Relaxed structures: ZrGe2O6

The outermost plane of O on both faces of a (10-11) film of ZrGe2O6 was replaced by S or Se. The film has 36 atoms in its cell. They relaxed, at the in-plane lattice that an earlier step gave it.

A (10-11) film of ZrGe2O6, about 12 Å thick (on the ordered crystal's own axes), relaxed in PBEsol:
36
Lattice="6.6856 0 0 -1.7806 4.543 0 0 0 24.6461" pbc="T T F"
O 6.143 0.845 6.516
O 1.666 2.355 6.843
Ge -0.096 2.418 7.267
O 4.589 2.695 7.313
Zr 3.059 1.339 7.739
O -0.127 4.206 7.664
Ge 4.619 4.404 8.024
O 2.778 4.461 8.497
O -0.015 1.625 8.927
O 2.709 1.974 9.6
O 4.783 3.673 9.835
Ge 2.921 3.783 10.226
O 1.033 3.951 10.507
Zr -0.461 2.472 10.769
O 4.772 0.946 11.019
Ge 2.907 1.127 11.304
O 1.038 1.179 11.61
O 3.105 2.912 11.902
O -0.854 3.211 12.745
O 2.993 0.401 13.036
Ge 1.124 0.453 13.342
O 5.945 0.634 13.627
Zr 2.712 3.651 13.878
O 1.217 2.172 14.139
Ge -0.67 2.34 14.42
O 4.153 2.45 14.811
O -0.458 4.149 15.046
O 2.266 4.498 15.719
O -0.527 1.662 16.149
Ge 4.317 1.719 16.622
Zr 0.973 0.241 16.907
O 2.377 1.917 16.982
O 4.347 3.428 17.333
Ge 2.346 3.705 17.379
O 0.585 3.768 17.803
O 4.573 0.736 18.13

A (10-11) film of ZrGe2O6, about 12 Å thick (on the ordered crystal's own axes), relaxed in r2SCAN:
36
Lattice="6.6856 0 0 -1.7806 4.543 0 0 0 24.6461" pbc="T T F"
O 6.131 0.84 6.535
O 1.64 2.354 6.846
Ge -0.114 2.412 7.272
O 4.577 2.696 7.323
Zr 3.041 1.334 7.737
O -0.151 4.191 7.674
Ge 4.605 4.397 8.031
O 2.775 4.454 8.507
O -0.028 1.619 8.921
O 2.703 1.973 9.609
O 4.767 3.672 9.835
Ge 2.913 3.777 10.228
O 1.034 3.953 10.511
Zr -0.468 2.466 10.772
O 4.759 0.935 11.017
Ge 2.903 1.124 11.301
O 1.044 1.175 11.618
O 3.102 2.905 11.892
O -0.851 3.218 12.754
O 2.987 0.405 13.028
Ge 1.128 0.456 13.345
O 5.958 0.645 13.629
Zr 2.718 3.657 13.874
O 1.217 2.17 14.135
Ge -0.662 2.346 14.418
O 4.169 2.451 14.811
O -0.452 4.15 15.038
O 2.278 4.504 15.725
O -0.524 1.669 16.139
Ge 4.331 1.726 16.615
Zr 0.99 0.247 16.909
O 2.401 1.932 16.973
O 4.359 3.427 17.323
Ge 2.365 3.711 17.374
O 0.611 3.769 17.8
O 4.585 0.74 18.111

A (10-11) film of ZrGe2O6, about 12 Å thick (on the ordered crystal's own axes), with S for the outermost O, relaxed in PBEsol:
36
Lattice="6.6856 0 0 -1.7806 4.543 0 0 0 24.6155" pbc="T T F"
S 5.926 0.789 5.952
O 1.723 2.41 6.835
Ge -0.046 2.505 7.171
O 4.565 2.717 7.425
O -0.141 4.254 7.628
Zr 3.105 1.35 7.718
Ge 4.605 4.431 8.052
O 2.777 4.487 8.54
O -0.01 1.643 8.818
O 2.72 1.986 9.606
O 4.8 3.715 9.87
Ge 2.93 3.783 10.247
O 1.036 3.953 10.503
Zr -0.445 2.469 10.736
O 4.779 0.962 11.021
Ge 2.912 1.135 11.294
O 1.042 1.19 11.594
O 3.098 2.918 11.922
O -0.848 3.205 12.694
O 2.99 0.391 13.021
Ge 1.119 0.446 13.322
O 5.938 0.618 13.595
Zr 2.696 3.654 13.879
O 1.215 2.17 14.112
Ge -0.679 2.34 14.368
O 4.136 2.408 14.746
O -0.47 4.137 15.01
O 2.26 4.48 15.798
O -0.526 1.636 16.076
Ge 4.331 1.692 16.564
Zr 0.926 0.23 16.898
O 2.392 1.869 16.987
O 4.371 3.406 17.19
Ge 2.297 3.618 17.445
O 0.528 3.713 17.781
S 4.791 0.791 18.664

A (10-11) film of ZrGe2O6, about 12 Å thick (on the ordered crystal's own axes), with S for the outermost O, relaxed in r2SCAN:
36
Lattice="6.6856 0 0 -1.7806 4.543 0 0 0 24.6155" pbc="T T F"
S 5.923 0.79 5.951
O 1.704 2.412 6.842
Ge -0.057 2.498 7.173
O 4.548 2.717 7.442
O -0.164 4.235 7.64
Zr 3.093 1.345 7.717
Ge 4.595 4.422 8.059
O 2.778 4.483 8.55
O -0.022 1.631 8.805
O 2.713 1.987 9.617
O 4.785 3.715 9.871
Ge 2.922 3.779 10.25
O 1.038 3.956 10.507
Zr -0.45 2.465 10.739
O 4.766 0.952 11.02
Ge 2.908 1.133 11.292
O 1.048 1.186 11.602
O 3.094 2.913 11.914
O -0.844 3.21 12.702
O 2.984 0.395 13.014
Ge 1.123 0.447 13.323
O 5.951 0.628 13.596
Zr 2.701 3.658 13.877
O 1.213 2.167 14.109
Ge -0.672 2.344 14.366
O 4.151 2.408 14.744
O -0.462 4.136 14.999
O 2.273 4.492 15.811
O -0.527 1.64 16.065
Ge 4.342 1.701 16.557
Zr 0.939 0.235 16.899
O 2.415 1.888 16.975
O 4.388 3.406 17.173
Ge 2.307 3.625 17.442
O 0.546 3.711 17.773
S 4.794 0.79 18.664

A (10-11) film of ZrGe2O6, about 12 Å thick (on the ordered crystal's own axes), with Se for the outermost O, relaxed in PBEsol:
36
Lattice="6.6856 0 0 -1.7806 4.543 0 0 0 24.6155" pbc="T T F"
Se 5.84 0.77 5.807
O 1.731 2.417 6.824
Ge -0.038 2.523 7.151
O 4.566 2.72 7.451
O -0.145 4.267 7.624
Zr 3.115 1.35 7.706
Ge 4.608 4.434 8.072
O 2.777 4.49 8.549
O -0.007 1.653 8.801
O 2.724 1.987 9.607
O 4.803 3.725 9.88
Ge 2.928 3.78 10.253
O 1.034 3.952 10.505
Zr -0.442 2.465 10.735
O 4.78 0.963 11.023
Ge 2.912 1.135 11.292
O 1.042 1.192 11.595
O 3.097 2.918 11.927
O -0.846 3.205 12.689
O 2.989 0.388 13.02
Ge 1.119 0.445 13.323
O 5.937 0.617 13.592
Zr 2.693 3.658 13.88
O 1.216 2.171 14.11
Ge -0.677 2.343 14.363
O 4.133 2.398 14.736
O -0.473 4.136 15.009
O 2.257 4.47 15.814
O -0.526 1.633 16.066
Ge 4.328 1.689 16.543
Zr 0.916 0.23 16.909
O 2.396 1.856 16.991
O 4.371 3.403 17.165
Ge 2.289 3.6 17.465
O 0.52 3.706 17.791
Se 4.877 0.81 18.809

A (10-11) film of ZrGe2O6, about 12 Å thick (on the ordered crystal's own axes), with Se for the outermost O, relaxed in r2SCAN:
36
Lattice="6.6856 0 0 -1.7806 4.543 0 0 0 24.6155" pbc="T T F"
Se 5.84 0.774 5.8
O 1.714 2.418 6.832
Ge -0.047 2.515 7.152
O 4.546 2.718 7.471
O -0.168 4.246 7.636
Zr 3.101 1.344 7.708
Ge 4.598 4.423 8.078
O 2.779 4.486 8.559
O -0.018 1.638 8.786
O 2.715 1.988 9.62
O 4.788 3.724 9.883
Ge 2.921 3.777 10.255
O 1.036 3.956 10.508
Zr -0.447 2.462 10.738
O 4.767 0.954 11.022
Ge 2.908 1.135 11.291
O 1.048 1.188 11.603
O 3.093 2.914 11.92
O -0.842 3.209 12.696
O 2.984 0.392 13.013
Ge 1.123 0.445 13.325
O 5.95 0.626 13.593
Zr 2.698 3.661 13.877
O 1.215 2.167 14.107
Ge -0.67 2.346 14.36
O 4.148 2.399 14.733
O -0.465 4.135 14.996
O 2.269 4.485 15.829
O -0.528 1.637 16.056
Ge 4.339 1.7 16.537
Zr 0.93 0.236 16.908
O 2.419 1.877 16.979
O 4.39 3.405 17.145
Ge 2.298 3.609 17.463
O 0.537 3.705 17.783
Se 4.877 0.807 18.816
